Relaxed structures: Fm-3m Ag(111) on I-42d CuAlS2(110)

11 cells of Ag(111) on 2 of CuAlS2(110), with [2-31] along [1-10]; the film is strained by +2.1% and −3.8% in the plane and +0.9% along its normal. The learned potential PET-MAD placed the film on the substrate, for up to three pairs of terminations. DFT then relaxed up to 6 Å on each side of the interface, with the rest of the substrate held and the rest of the film rigid, and the same atoms of each slab alone.

The strained slab of Fm-3m Ag(111) alone (Ag55), relaxed in r2SCAN+rVV10:
55
Lattice="4.3384 6.0726 0 -8.5 6.0726 0 0 0 23.04" pbc="T T F"
Ag -0.698 2.995 6.778
Ag -3.41 4.099 6.778
Ag 1.653 4.65 6.777
Ag -6.124 5.203 6.778
Ag -1.06 5.754 6.778
Ag 4.003 6.306 6.777
Ag -3.773 6.859 6.778
Ag 1.29 7.411 6.778
Ag -6.486 7.963 6.778
Ag -1.422 8.514 6.777
Ag -4.135 9.619 6.779
Ag -1.413 1.486 9.158
Ag 0.937 3.143 9.158
Ag -1.774 4.247 9.159
Ag 3.288 4.798 9.158
Ag -4.488 5.35 9.157
Ag 0.575 5.902 9.157
Ag -7.2 6.455 9.159
Ag -2.138 7.007 9.158
Ag -4.85 8.111 9.158
Ag 0.214 8.663 9.158
Ag -2.499 9.767 9.158
Ag 0.216 1.635 11.52
Ag -2.497 2.739 11.52
Ag -5.21 3.843 11.52
Ag -0.147 4.395 11.52
Ag -2.859 5.499 11.52
Ag 2.204 6.051 11.52
Ag -5.572 6.603 11.52
Ag -0.509 7.155 11.52
Ag -3.221 8.259 11.52
Ag -5.934 9.364 11.52
Ag -3.584 11.02 11.52
Ag -0.865 2.89 13.88
Ag -3.577 3.994 13.88
Ag 1.486 4.546 13.88
Ag -6.29 5.098 13.88
Ag -1.227 5.651 13.88
Ag 3.836 6.203 13.88
Ag -3.939 6.755 13.88
Ag 1.123 7.307 13.88
Ag -6.652 7.859 13.88
Ag -1.589 8.411 13.88
Ag -4.302 9.515 13.88
Ag -1.577 1.389 16.263
Ag 0.773 3.045 16.263
Ag -1.939 4.149 16.263
Ag 3.124 4.701 16.263
Ag -4.652 5.253 16.263
Ag 0.411 5.805 16.263
Ag -7.364 6.357 16.263
Ag -2.301 6.909 16.263
Ag -5.014 8.013 16.263
Ag 0.049 8.565 16.263
Ag -2.664 9.669 16.263
